Relaxed structures from a DFT study of an adlayer of N(CH3)2 on Si-terminated PtSi(011) (axes b < a < c)

They can include metastable forms and reference structures, such as a clean host or a free molecule. Learned potentials proposed many of the starting structures, and made any amorphous part.

A slab (C18H54N9Pt48Si48), relaxed in rev-vdW-DF2 with the first 48 atoms held:
177
Lattice="13.2958 0 0 -5.9615 11.8844 0 0 0 25" pbc="T T F"
Si 6.135 1.099 6
Si 12.101 1.52 6
Si 1.321 4.07 6
Si 7.286 4.491 6
Si -3.494 7.041 6
Si 2.472 7.462 6
Si 4.988 10.012 6
Si -2.342 10.433 6
Pt 3.877 0.831 6.859
Pt 8.06 2.352 6.859
Pt -0.938 3.802 6.859
Pt 3.245 5.323 6.859
Pt 7.544 6.773 6.859
Pt -1.569 8.294 6.859
Pt 2.729 9.744 6.859
Pt 6.912 11.265 6.859
Pt 10.164 0.376 7.21
Pt 1.167 1.826 7.21
Pt 5.35 3.347 7.21
Pt 9.648 4.797 7.21
Pt 0.535 6.318 7.21
Pt 4.834 7.768 7.21
Pt -4.279 9.289 7.21
Pt 0.019 10.739 7.21
Si 7.906 0.108 8.069
Si 10.422 2.658 8.069
Si 3.091 3.079 8.069
Si 5.607 5.629 8.069
Si -1.723 6.051 8.069
Si 0.793 8.601 8.069
Si 6.758 9.022 8.069
Si -4.021 11.572 8.069
Si 4.608 0.151 9.099
Si 7.124 2.701 9.099
Si -0.206 3.122 9.099
Si 2.31 5.672 9.099
Si 8.275 6.093 9.099
Si -2.505 8.643 9.099
Si 3.461 9.065 9.099
Si 5.977 11.615 9.099
Pt 0.567 0.984 9.958
Pt 4.866 2.433 9.958
Pt 9.049 3.955 9.958
Pt 0.051 5.405 9.958
Pt 4.234 6.926 9.958
Pt 8.533 8.376 9.958
Pt -0.58 9.897 9.958
Pt 3.719 11.347 9.958
Pt 11.187 1.948 10.246
Pt 2.14 3.432 10.21
Pt 5.783 9.378 10.244
Pt 6.936 0.48 10.262
Pt 6.36 4.92 10.261
Pt -2.698 6.401 10.251
Pt 1.544 7.891 10.272
Pt -3.27 10.881 10.334
Si 6.513 7.24 11.048
Si 8.942 1.648 11.081
Si -1.964 4.253 11.068
Si 4.115 4.604 11.083
Si -0.711 7.591 11.066
Si 1.703 10.213 11.054
Si 7.779 10.588 11.109
Si 2.842 1.292 11.168
Si 5.46 1.586 12.32
Si 8.015 4.13 12.286
Si 0.678 4.607 12.287
Si 3.199 7.118 12.265
Si 9.164 7.561 12.298
Si -1.653 10.129 12.286
Si 4.374 10.533 12.266
Si -0.361 1.151 12.405
Pt 1.577 2.479 12.914
Pt 10.508 0.961 13.013
Pt 9.992 5.334 13.046
Pt 5.16 8.281 13.046
Pt 0.372 11.27 12.996
Pt -1.271 3.364 13.149
Pt 5.666 3.88 13.075
Pt 7.211 6.313 13.098
Pt 0.857 6.897 13.077
Pt -1.827 7.827 13.147
Pt 2.446 9.324 13.128
Pt 6.604 10.752 13.112
Pt 7.809 1.859 13.177
Pt 3.019 4.885 13.176
Pt -3.986 9.851 13.165
Pt 3.521 0.417 13.328
Si 9.772 3.08 14.123
Si -1.059 5.677 14.116
Si 4.983 6.065 14.124
Si 7.368 8.651 14.118
Si 0.174 9.063 14.062
Si 2.657 11.622 14.119
Si 3.722 2.728 14.191
Si -4.008 11.491 15.02
H -0.389 2.419 15.342
N 0.568 0.55 15.545
H 1.37 2.489 15.494
H 9.49 7.329 15.496
H 4.149 9.718 15.584
H 11.805 0.166 15.723
H 5.609 1.341 15.657
H 7.655 3.983 15.706
H 1.119 4.886 15.682
H 8.174 6.179 15.703
H 3.143 7.502 15.684
C 0.486 1.947 15.839
N 9.578 3.177 15.848
N -0.859 5.528 15.84
N 4.759 6.173 15.841
N 7.606 8.23 15.789
N 0.049 9.312 15.764
N 2.95 11.426 15.823
N 4 2.66 15.918
H -2.665 9.05 15.888
H -1.206 11.008 15.879
H 0.519 11.355 15.937
C 8.554 7.156 16.042
H 6.902 10.66 16.037
H 0.87 7.461 16.218
C 6.801 11.737 16.178
C -0.245 10.64 16.261
H 7.78 1.203 16.411
H 5.627 4.331 16.399
H 10.405 5.591 16.358
C 3.71 10.333 16.383
C 4.994 1.758 16.464
C 8.391 3.717 16.476
C 0.362 5.066 16.46
C 3.689 6.937 16.453
H 10.93 1.74 16.643
H 11.551 3.398 16.601
H 2.693 4.174 16.555
H 5.813 9.017 16.554
N -3.547 10.836 16.575
C 0.531 8.362 16.738
C 10.649 2.795 16.761
C 5.557 5.367 16.756
C -1.918 5.883 16.77
C -2.972 9.535 16.825
C 8.401 0.419 16.855
H 0.36 2.097 16.936
H 6.577 5.755 16.878
C 6.727 8.53 16.903
H 4.529 0.928 17.024
C 3.228 3.309 16.957
H 0.199 4.133 17.027
H 2.968 6.278 16.97
H -1.94 6.963 16.995
H 3.073 9.685 17.012
H 4.519 10.719 17.033
H 8.62 4.617 17.074
H 8.781 7.094 17.119
H 5.66 2.301 17.164
H 7.915 2.993 17.162
H 0.771 5.8 17.176
H 4.076 7.651 17.201
H 12.714 0.065 17.27
H 1.384 8.769 17.312
H -3.71 8.899 17.338
H 9.223 0.889 17.419
H 2.499 2.626 17.431
H 6.427 7.618 17.438
H -0.277 10.635 17.363
H -0.251 8.081 17.468
H -2.098 9.61 17.493
H 7.217 9.197 17.641
H 1.828 11.74 17.585
H 1.693 0.608 17.683
H -1.778 5.343 17.721
H 5.086 5.366 17.75
H 10.314 2.946 17.8
H 3.896 3.66 17.76
C -3.844 11.496 17.837
H -4.553 10.9 18.445
H -2.918 11.605 18.434

A slab (C18H54N9Pt48Si48), relaxed in rev-vdW-DF2 with the first 48 atoms held:
177
Lattice="13.2958 0 0 -5.9615 11.8844 0 0 0 25" pbc="T T F"
Si 6.135 1.099 6
Si 12.101 1.52 6
Si 1.321 4.07 6
Si 7.286 4.491 6
Si -3.494 7.041 6
Si 2.472 7.462 6
Si 4.988 10.012 6
Si -2.342 10.433 6
Pt 3.877 0.831 6.859
Pt 8.06 2.352 6.859
Pt -0.938 3.802 6.859
Pt 3.245 5.323 6.859
Pt 7.544 6.773 6.859
Pt -1.569 8.294 6.859
Pt 2.729 9.744 6.859
Pt 6.912 11.265 6.859
Pt 10.164 0.376 7.21
Pt 1.167 1.826 7.21
Pt 5.35 3.347 7.21
Pt 9.648 4.797 7.21
Pt 0.535 6.318 7.21
Pt 4.834 7.768 7.21
Pt -4.279 9.289 7.21
Pt 0.019 10.739 7.21
Si 7.906 0.108 8.069
Si 10.422 2.658 8.069
Si 3.091 3.079 8.069
Si 5.607 5.629 8.069
Si -1.723 6.051 8.069
Si 0.793 8.601 8.069
Si 6.758 9.022 8.069
Si -4.021 11.572 8.069
Si 4.608 0.151 9.099
Si 7.124 2.701 9.099
Si -0.206 3.122 9.099
Si 2.31 5.672 9.099
Si 8.275 6.093 9.099
Si -2.505 8.643 9.099
Si 3.461 9.065 9.099
Si 5.977 11.615 9.099
Pt 0.567 0.984 9.958
Pt 4.866 2.433 9.958
Pt 9.049 3.955 9.958
Pt 0.051 5.405 9.958
Pt 4.234 6.926 9.958
Pt 8.533 8.376 9.958
Pt -0.58 9.897 9.958
Pt 3.719 11.347 9.958
Pt 11.187 1.948 10.246
Pt 2.14 3.432 10.21
Pt 5.783 9.378 10.244
Pt 6.936 0.479 10.262
Pt 6.36 4.92 10.261
Pt -2.698 6.401 10.251
Pt 1.544 7.891 10.272
Pt -3.27 10.881 10.334
Si 6.513 7.24 11.048
Si 8.942 1.647 11.08
Si -1.964 4.253 11.068
Si 4.115 4.604 11.083
Si -0.711 7.591 11.067
Si 1.703 10.213 11.053
Si 7.779 10.588 11.109
Si 2.841 1.292 11.169
Si 5.458 1.585 12.32
Si 8.014 4.129 12.286
Si 0.676 4.606 12.287
Si 3.198 7.117 12.264
Si 9.163 7.559 12.298
Si -1.654 10.128 12.286
Si 4.373 10.531 12.266
Si -0.363 1.15 12.405
Pt 1.575 2.479 12.915
Pt 10.507 0.96 13.013
Pt 9.99 5.333 13.046
Pt 5.159 8.28 13.046
Pt 0.371 11.269 12.995
Pt -1.272 3.363 13.148
Pt 5.664 3.878 13.075
Pt 7.209 6.312 13.098
Pt 0.856 6.896 13.078
Pt -1.828 7.826 13.146
Pt 2.445 9.323 13.127
Pt 6.604 10.751 13.112
Pt 7.807 1.858 13.176
Pt 3.017 4.884 13.175
Pt -3.987 9.849 13.165
Pt 3.519 0.415 13.329
Si 9.77 3.078 14.123
Si -1.062 5.676 14.116
Si 4.981 6.064 14.124
Si 7.367 8.649 14.117
Si 0.174 9.062 14.062
Si 2.656 11.62 14.119
Si 3.72 2.727 14.192
Si -4.012 11.487 15.02
H -0.393 2.416 15.341
N 0.562 0.545 15.543
H 1.366 2.484 15.494
H 9.491 7.332 15.496
H 4.147 9.714 15.582
H 11.799 0.162 15.72
H 5.606 1.34 15.661
H 7.65 3.977 15.704
H 1.115 4.886 15.684
H 8.178 6.178 15.704
H 3.138 7.497 15.685
C 0.481 1.943 15.838
N 9.574 3.173 15.848
N -0.864 5.525 15.84
N 4.756 6.171 15.841
N 7.605 8.227 15.789
N 0.05 9.312 15.764
N 2.949 11.423 15.823
N 3.996 2.659 15.919
H -2.661 9.051 15.89
H -1.209 11.006 15.883
H 0.514 11.357 15.928
C 8.555 7.156 16.042
H 6.894 10.656 16.033
H 0.862 7.459 16.221
C 6.794 11.733 16.175
C -0.245 10.641 16.259
H 7.777 1.198 16.414
H 5.619 4.326 16.402
H 10.4 5.585 16.355
C 3.705 10.326 16.381
C 4.988 1.756 16.466
C 8.386 3.712 16.474
C 0.357 5.063 16.46
C 3.685 6.931 16.453
H 10.921 1.733 16.647
H 11.548 3.388 16.597
H 2.683 4.169 16.552
H 5.808 9.009 16.552
N -3.552 10.835 16.576
C 0.521 8.359 16.739
C 10.644 2.79 16.761
C 5.556 5.365 16.754
C -1.925 5.875 16.77
C -2.971 9.535 16.827
C 8.398 0.413 16.856
H 0.355 2.093 16.936
H 6.578 5.748 16.868
C 6.723 8.524 16.902
H 4.521 0.925 17.024
C 3.222 3.307 16.957
H 0.195 4.129 17.026
H 2.965 6.271 16.97
H -1.947 6.954 17
H 3.064 9.676 17.004
H 4.511 10.709 17.036
H 8.614 4.613 17.073
H 8.782 7.095 17.119
H 5.651 2.299 17.17
H 7.91 2.988 17.161
H 0.765 5.796 17.179
H 4.071 7.646 17.201
H 12.707 0.06 17.268
H 1.371 8.763 17.32
H -3.707 8.897 17.339
H 9.219 0.883 17.422
H 2.496 2.623 17.432
H 6.425 7.611 17.437
H -0.27 10.638 17.361
H -0.267 8.079 17.463
H -2.099 9.614 17.496
H 7.211 9.193 17.64
H 1.825 11.731 17.584
H 1.682 0.604 17.683
H -1.786 5.331 17.719
H 10.311 2.946 17.8
H 3.889 3.664 17.758
H 5.091 5.37 17.751
C -3.853 11.493 17.837
H -4.563 10.896 18.443
H -2.929 11.604 18.437

A slab (C20H60N10Pt48Si48), relaxed in rev-vdW-DF2 with the first 48 atoms held:
186
Lattice="13.2958 0 0 -5.9615 11.8844 0 0 0 25" pbc="T T F"
Si 6.135 1.099 6
Si 12.101 1.52 6
Si 1.321 4.07 6
Si 7.286 4.491 6
Si -3.494 7.041 6
Si 2.472 7.462 6
Si 4.988 10.012 6
Si -2.342 10.433 6
Pt 3.877 0.831 6.859
Pt 8.06 2.352 6.859
Pt -0.938 3.802 6.859
Pt 3.245 5.323 6.859
Pt 7.544 6.773 6.859
Pt -1.569 8.294 6.859
Pt 2.729 9.744 6.859
Pt 6.912 11.265 6.859
Pt 10.164 0.376 7.21
Pt 1.167 1.826 7.21
Pt 5.35 3.347 7.21
Pt 9.648 4.797 7.21
Pt 0.535 6.318 7.21
Pt 4.834 7.768 7.21
Pt -4.279 9.289 7.21
Pt 0.019 10.739 7.21
Si 7.906 0.108 8.069
Si 10.422 2.658 8.069
Si 3.091 3.079 8.069
Si 5.607 5.629 8.069
Si -1.723 6.051 8.069
Si 0.793 8.601 8.069
Si 6.758 9.022 8.069
Si -4.021 11.572 8.069
Si 4.608 0.151 9.099
Si 7.124 2.701 9.099
Si -0.206 3.122 9.099
Si 2.31 5.672 9.099
Si 8.275 6.093 9.099
Si -2.505 8.643 9.099
Si 3.461 9.065 9.099
Si 5.977 11.615 9.099
Pt 0.567 0.984 9.958
Pt 4.866 2.433 9.958
Pt 9.049 3.955 9.958
Pt 0.051 5.405 9.958
Pt 4.234 6.926 9.958
Pt 8.533 8.376 9.958
Pt -0.58 9.897 9.958
Pt 3.719 11.347 9.958
Pt 11.164 1.94 10.223
Pt 2.133 3.441 10.171
Pt 1.545 7.882 10.212
Pt 5.798 9.388 10.175
Pt 6.94 0.459 10.266
Pt 6.351 4.92 10.31
Pt -2.7 6.387 10.286
Pt -3.288 10.86 10.329
Si 4.075 4.705 11.046
Si -0.693 7.578 11.039
Si 2.836 1.28 11.071
Si 8.938 1.637 11.089
Si -1.974 4.219 11.087
Si 6.493 7.232 11.055
Si 1.715 10.165 11.064
Si 7.737 10.654 11.076
Si 5.429 1.5 12.299
Si 7.931 4.09 12.279
Si 0.579 4.58 12.25
Si 9.067 7.471 12.301
Si -1.708 10.053 12.259
Si 4.256 10.544 12.273
Pt 1.42 2.35 12.737
Pt 5.096 8.302 12.757
Pt 2.859 4.691 13.025
Pt 0.337 11.202 12.955
Pt 5.531 3.787 13.06
Pt 9.917 5.263 13.058
Pt 0.864 6.848 13.123
Pt -1.884 7.747 13.088
Pt 6.525 10.649 13.062
Pt 3.422 0.34 13.229
Pt 10.493 0.912 13.224
Pt 7.786 1.802 13.173
Pt -1.28 3.34 13.212
Pt 7.07 6.278 13.183
Pt 2.393 9.267 13.197
Pt -4.084 9.763 13.166
Si -0.353 1.023 13.414
Si 3.298 6.967 13.35
Si 0.083 8.967 14.018
Si 3.513 2.607 14.135
Si 7.215 8.554 14.117
Si 9.752 3.073 14.177
Si -1.12 5.682 14.182
Si 2.541 11.577 14.226
Si 5.4 5.492 14.774
Si -4.123 11.482 14.91
N 3.911 6.569 15.214
N 0.318 0.693 15.27
H 1.21 2.584 15.434
H 5.238 1.118 15.531
H 2.733 4.861 15.529
H 9.105 7.075 15.476
H 4.983 8.349 15.472
H -1.518 10.777 15.496
H 6.436 2.931 15.583
H 6.618 10.792 15.644
H -0.537 2.551 15.695
H 1.888 6.389 15.719
H 3.235 8.471 15.695
N -0.126 9.224 15.732
H 0.132 11.319 15.703
H 11.626 0.38 15.81
H 7.716 4.108 15.752
H -3.073 9.103 15.776
C 0.406 2.018 15.902
N 3.61 2.398 15.897
N 9.832 3.218 15.92
N -0.926 5.81 15.928
C 2.832 5.871 15.931
C 4.116 7.848 15.899
N 7.394 8.259 15.852
H 4.433 10.32 15.883
H 0.604 4.413 16.046
H 9.762 5.302 15.951
C -0.586 10.558 16.027
N 2.696 11.465 15.991
C 6.638 11.817 16.019
H 7.708 6.165 16.065
H -2.162 7.48 16.067
C 6.794 3.748 16.218
C 8.247 7.115 16.162
N 5.792 4.811 16.326
H 10.086 1.203 16.354
C 4.618 1.464 16.366
H 7.195 1.011 16.498
N -3.836 10.901 16.534
C 9.818 4.46 16.642
H 1.048 7.696 16.567
C 3.766 10.742 16.641
C -0.058 4.971 16.713
C -1.621 6.801 16.728
C 0.822 8.754 16.72
H 1.762 9.321 16.701
C -3.269 9.584 16.744
H 4.146 0.594 16.842
C 10.228 2.172 16.826
H 5.959 9.48 16.836
H 2.155 3.619 16.884
C 7.826 0.255 16.976
H 0.543 1.949 16.989
H 3.024 5.843 17.013
H 4.229 7.716 16.985
H 5.271 1.943 17.117
H 11.283 2.288 17.144
C 3.076 3.07 17.07
C 6.79 8.81 17.052
H -0.748 10.67 17.113
H 6.841 11.827 17.101
H 7.04 3.355 17.218
H 10.739 4.532 17.235
H 8.635 7.188 17.191
H -0.609 4.247 17.348
H -0.91 7.388 17.321
H -3.964 8.96 17.318
H -2.336 9.632 17.324
H 3.394 9.931 17.295
H 4.353 11.409 17.303
H 8.976 4.511 17.361
H 0.561 5.581 17.4
H -2.33 6.356 17.447
H 3.812 3.765 17.503
H 1.226 11.433 17.533
H 1.602 0.705 17.706
H 8.456 0.756 17.724
H 9.623 2.226 17.749
C 5.712 5.354 17.671
H 6.393 8.004 17.692
H 0.39 8.87 17.733
H 7.516 9.376 17.662
H 2.854 2.316 17.847
H 4.946 6.131 17.752
C -4.023 11.559 17.814
H 6.674 5.793 17.998
H 5.461 4.559 18.397
H -4.751 11.016 18.448
H -3.068 11.578 18.376

A slab (C20H60N10Pt48Si48), relaxed in rev-vdW-DF2 with the first 48 atoms held:
186
Lattice="13.2958 0 0 -5.9615 11.8844 0 0 0 25" pbc="T T F"
Si 6.135 1.099 6
Si 12.101 1.52 6
Si 1.321 4.07 6
Si 7.286 4.491 6
Si -3.494 7.041 6
Si 2.472 7.462 6
Si 4.988 10.012 6
Si -2.342 10.433 6
Pt 3.877 0.831 6.859
Pt 8.06 2.352 6.859
Pt -0.938 3.802 6.859
Pt 3.245 5.323 6.859
Pt 7.544 6.773 6.859
Pt -1.569 8.294 6.859
Pt 2.729 9.744 6.859
Pt 6.912 11.265 6.859
Pt 10.164 0.376 7.21
Pt 1.167 1.826 7.21
Pt 5.35 3.347 7.21
Pt 9.648 4.797 7.21
Pt 0.535 6.318 7.21
Pt 4.834 7.768 7.21
Pt -4.279 9.289 7.21
Pt 0.019 10.739 7.21
Si 7.906 0.108 8.069
Si 10.422 2.658 8.069
Si 3.091 3.079 8.069
Si 5.607 5.629 8.069
Si -1.723 6.051 8.069
Si 0.793 8.601 8.069
Si 6.758 9.022 8.069
Si -4.021 11.572 8.069
Si 4.608 0.151 9.099
Si 7.124 2.701 9.099
Si -0.206 3.122 9.099
Si 2.31 5.672 9.099
Si 8.275 6.093 9.099
Si -2.505 8.643 9.099
Si 3.461 9.065 9.099
Si 5.977 11.615 9.099
Pt 0.567 0.984 9.958
Pt 4.866 2.433 9.958
Pt 9.049 3.955 9.958
Pt 0.051 5.405 9.958
Pt 4.234 6.926 9.958
Pt 8.533 8.376 9.958
Pt -0.58 9.897 9.958
Pt 3.719 11.347 9.958
Pt 2.142 3.432 10.176
Pt 1.545 7.876 10.212
Pt 5.792 9.383 10.188
Pt 6.943 0.456 10.255
Pt 11.176 1.944 10.274
Pt 6.355 4.929 10.31
Pt -2.709 6.402 10.28
Pt -3.28 10.873 10.327
Si 4.08 4.71 11.045
Si -0.689 7.581 11.042
Si 2.858 1.285 11.111
Si 8.919 1.654 11.089
Si -1.977 4.257 11.065
Si 6.475 7.238 11.089
Si 1.722 10.161 11.068
Si 7.769 10.572 11.118
Si -0.466 1.128 12.344
Si 5.45 1.516 12.301
Si 7.937 4.131 12.286
Si 0.627 4.601 12.264
Si 9.086 7.507 12.316
Si -1.667 10.064 12.266
Si 4.321 10.552 12.283
Pt 1.481 2.39 12.803
Pt 5.162 8.361 12.84
Pt 2.906 4.735 13.046
Pt 0.377 11.214 12.956
Pt 10.454 0.97 13.068
Pt 5.554 3.813 13.065
Pt 9.908 5.299 13.085
Pt 0.898 6.866 13.135
Pt -1.846 7.761 13.099
Pt 6.587 10.756 13.117
Pt 3.484 0.341 13.247
Pt 7.773 1.85 13.183
Pt -1.291 3.386 13.153
Pt 7.098 6.324 13.212
Pt 2.438 9.288 13.2
Pt -4.025 9.782 13.167
Si 3.345 7.007 13.363
Si 0.131 8.989 14.032
Si 3.574 2.618 14.147
Si 9.778 3.093 14.185
Si -1.108 5.678 14.158
Si 7.274 8.634 14.175
Si 2.6 11.615 14.187
Si 5.42 5.52 14.787
Si -4.022 11.485 14.97
N 3.937 6.594 15.235
H -0.474 2.38 15.289
H 1.281 2.53 15.317
H 9.108 7.011 15.438
N 0.593 0.576 15.499
H 2.792 4.86 15.546
H 5.02 8.364 15.534
H -1.412 10.836 15.532
H 11.873 0.067 15.609
H 5.318 1.155 15.565
H 6.471 2.961 15.557
H 7.746 4.145 15.738
H 1.905 6.368 15.704
H 3.269 8.504 15.717
N -0.054 9.249 15.746
H 0.255 11.333 15.739
C 0.452 1.967 15.75
H -2.865 9.031 15.769
N 3.693 2.444 15.902
N 9.892 3.155 15.929
H 0.602 4.32 15.948
N -0.92 5.73 15.897
C 2.859 5.877 15.936
C 4.137 7.868 15.936
N 7.466 8.263 15.896
H 4.492 10.349 15.892
N 2.775 11.537 15.943
H 10.509 1.18 16.139
H 9.672 5.227 16.11
H 7.708 6.163 16.115
H -2.227 7.334 16.101
C -0.484 10.593 16.056
H 7.049 10.667 16.053
C 6.854 11.734 16.129
C 6.828 3.771 16.202
C 8.292 7.091 16.168
H 7.268 1.102 16.343
N 5.821 4.826 16.327
C 4.683 1.502 16.388
N -3.635 10.806 16.537
C -0.025 4.885 16.643
H 1.13 7.713 16.561
C 3.819 10.804 16.626
C 10.538 2.115 16.693
C 9.818 4.346 16.736
C -1.582 6.717 16.725
C 0.871 8.758 16.745
C -3.089 9.49 16.741
H 4.193 0.63 16.845
H 0.393 2.155 16.845
H 2.156 3.602 16.826
H 1.797 9.351 16.779
C 7.928 0.416 16.88
H 11.585 2.376 16.913
H 3.031 5.86 17.023
H 4.223 7.723 17.022
H 6.027 9.43 16.961
C 3.053 3.037 17.062
C 6.833 8.714 17.127
H -0.643 10.698 17.142
H 12.699 0.119 17.203
H 5.321 1.97 17.159
H 7.077 3.366 17.194
H 8.735 7.155 17.177
H -0.857 7.367 17.225
H -0.56 4.168 17.296
H 10.756 4.454 17.293
H 0.626 5.487 17.307
H -3.81 8.861 17.278
H 3.415 10.016 17.29
H 4.41 11.471 17.28
H -2.173 9.51 17.352
H 8.564 1.012 17.549
H 9.007 4.289 17.49
H -2.194 6.256 17.521
H 1.358 11.643 17.526
H 3.748 3.699 17.605
H 1.613 0.555 17.673
H 10.044 1.988 17.672
C 5.704 5.315 17.689
H 6.4 7.861 17.674
H 0.406 8.826 17.748
H 2.757 2.238 17.765
H 4.933 6.086 17.781
H 7.567 9.189 17.806
C -3.914 11.445 17.81
H 6.657 5.741 18.056
H 5.439 4.491 18.376
H -4.614 10.841 18.421
H -2.984 11.549 18.404

A slab (C20H60N10Pt48Si48), relaxed in rev-vdW-DF2 with the first 48 atoms held:
186
Lattice="13.2958 0 0 -5.9615 11.8844 0 0 0 25" pbc="T T F"
Si 6.135 1.099 6
Si 12.101 1.52 6
Si 1.321 4.07 6
Si 7.286 4.491 6
Si -3.494 7.041 6
Si 2.472 7.462 6
Si 4.988 10.012 6
Si -2.342 10.433 6
Pt 3.877 0.831 6.859
Pt 8.06 2.352 6.859
Pt -0.938 3.802 6.859
Pt 3.245 5.323 6.859
Pt 7.544 6.773 6.859
Pt -1.569 8.294 6.859
Pt 2.729 9.744 6.859
Pt 6.912 11.265 6.859
Pt 10.164 0.376 7.21
Pt 1.167 1.826 7.21
Pt 5.35 3.347 7.21
Pt 9.648 4.797 7.21
Pt 0.535 6.318 7.21
Pt 4.834 7.768 7.21
Pt -4.279 9.289 7.21
Pt 0.019 10.739 7.21
Si 7.906 0.108 8.069
Si 10.422 2.658 8.069
Si 3.091 3.079 8.069
Si 5.607 5.629 8.069
Si -1.723 6.051 8.069
Si 0.793 8.601 8.069
Si 6.758 9.022 8.069
Si -4.021 11.572 8.069
Si 4.608 0.151 9.099
Si 7.124 2.701 9.099
Si -0.206 3.122 9.099
Si 2.31 5.672 9.099
Si 8.275 6.093 9.099
Si -2.505 8.643 9.099
Si 3.461 9.065 9.099
Si 5.977 11.615 9.099
Pt 0.567 0.984 9.958
Pt 4.866 2.433 9.958
Pt 9.049 3.955 9.958
Pt 0.051 5.405 9.958
Pt 4.234 6.926 9.958
Pt 8.533 8.376 9.958
Pt -0.58 9.897 9.958
Pt 3.719 11.347 9.958
Pt 11.163 1.94 10.223
Pt 2.132 3.441 10.17
Pt 1.545 7.882 10.212
Pt 5.798 9.388 10.175
Pt 6.939 0.459 10.266
Pt 6.35 4.92 10.311
Pt -2.7 6.387 10.285
Pt -3.289 10.86 10.329
Si 4.075 4.705 11.046
Si -0.694 7.578 11.039
Si 2.836 1.28 11.07
Si 8.938 1.637 11.09
Si -1.975 4.219 11.086
Si 6.493 7.232 11.056
Si 1.714 10.165 11.063
Si 7.736 10.654 11.077
Si 0.577 4.579 12.25
Si 5.426 1.499 12.3
Si 7.929 4.09 12.278
Si 9.064 7.473 12.302
Si -1.711 10.053 12.259
Si 4.254 10.544 12.273
Pt 1.417 2.349 12.735
Pt 5.094 8.301 12.757
Pt 2.857 4.689 13.024
Pt 0.335 11.201 12.954
Pt 5.529 3.785 13.062
Pt 9.915 5.264 13.056
Pt 0.862 6.847 13.121
Pt -1.886 7.747 13.086
Pt 6.522 10.651 13.063
Pt 3.417 0.339 13.229
Pt 10.488 0.911 13.224
Pt 7.783 1.802 13.172
Pt -1.284 3.341 13.211
Pt 7.068 6.277 13.185
Pt 2.392 9.264 13.195
Pt -4.087 9.764 13.168
Si 3.298 6.964 13.349
Si -0.359 1.026 13.413
Si 0.081 8.965 14.015
Si 3.509 2.605 14.135
Si 7.212 8.555 14.118
Si 9.748 3.074 14.175
Si -1.122 5.684 14.182
Si 2.534 11.576 14.226
Si 5.399 5.488 14.776
Si -4.133 11.488 14.91
N 3.91 6.564 15.213
N 0.307 0.702 15.27
H 1.191 2.599 15.427
H 5.228 1.112 15.533
H 2.732 4.856 15.527
H 9.094 7.072 15.475
H 4.982 8.344 15.473
H -1.525 10.769 15.495
H 6.427 2.922 15.59
H 6.6 10.805 15.643
H -0.555 2.556 15.7
H 1.886 6.384 15.718
H 3.233 8.466 15.693
N -0.128 9.22 15.729
H 0.123 11.316 15.701
H 11.615 0.398 15.812
H 7.71 4.094 15.758
H -3.08 9.111 15.779
C 0.393 2.028 15.901
N 3.601 2.393 15.898
N 9.826 3.223 15.917
H 9.766 5.307 15.943
N -0.932 5.818 15.928
C 2.831 5.866 15.929
C 4.114 7.843 15.899
N 7.389 8.261 15.852
H 4.431 10.317 15.869
C -0.593 10.553 16.026
N 2.69 11.455 15.991
C 6.625 11.829 16.02
H 0.6 4.423 16.058
H 7.697 6.166 16.073
H -2.188 7.472 16.06
C 6.787 3.739 16.224
C 8.239 7.116 16.164
N 5.788 4.806 16.329
H 10.052 1.205 16.357
C 4.607 1.457 16.367
H 7.186 0.992 16.52
N -3.85 10.906 16.535
C 9.815 4.465 16.636
H 1.04 7.688 16.563
C 3.768 10.736 16.632
C -0.065 4.982 16.72
C -1.635 6.807 16.723
C 0.82 8.748 16.716
H 1.764 9.309 16.694
C -3.28 9.591 16.746
H 4.133 0.586 16.84
C 10.195 2.174 16.83
H 5.955 9.486 16.833
H 2.15 3.618 16.885
C 7.819 0.23 16.986
H 0.537 1.961 16.988
H 3.022 5.838 17.012
H 4.224 7.71 16.985
H 5.259 1.933 17.12
C 3.068 3.066 17.071
C 6.782 8.812 17.05
H -0.753 10.664 17.112
H 6.829 11.837 17.101
H 11.246 2.28 17.166
H 7.029 3.348 17.224
H 10.733 4.534 17.233
H 8.63 7.192 17.192
H -0.929 7.409 17.307
H -3.975 8.965 17.318
H -2.349 9.642 17.329
H 3.402 9.922 17.287
H 4.355 11.404 17.292
H -0.619 4.259 17.354
H 8.97 4.522 17.351
H 0.551 5.595 17.407
H -2.334 6.358 17.449
H 3.807 3.759 17.504
H 1.223 11.399 17.535
H 1.575 0.707 17.706
H 8.451 0.722 17.74
H 9.574 2.236 17.742
C 5.707 5.35 17.673
H 6.381 8.007 17.688
H 0.391 8.866 17.73
H 7.508 9.376 17.664
H 2.844 2.312 17.847
H 4.943 6.129 17.753
C -4.042 11.563 17.815
H 6.67 5.786 18.002
H 5.453 4.556 18.399
H -4.766 11.015 18.449
H -3.087 11.59 18.377
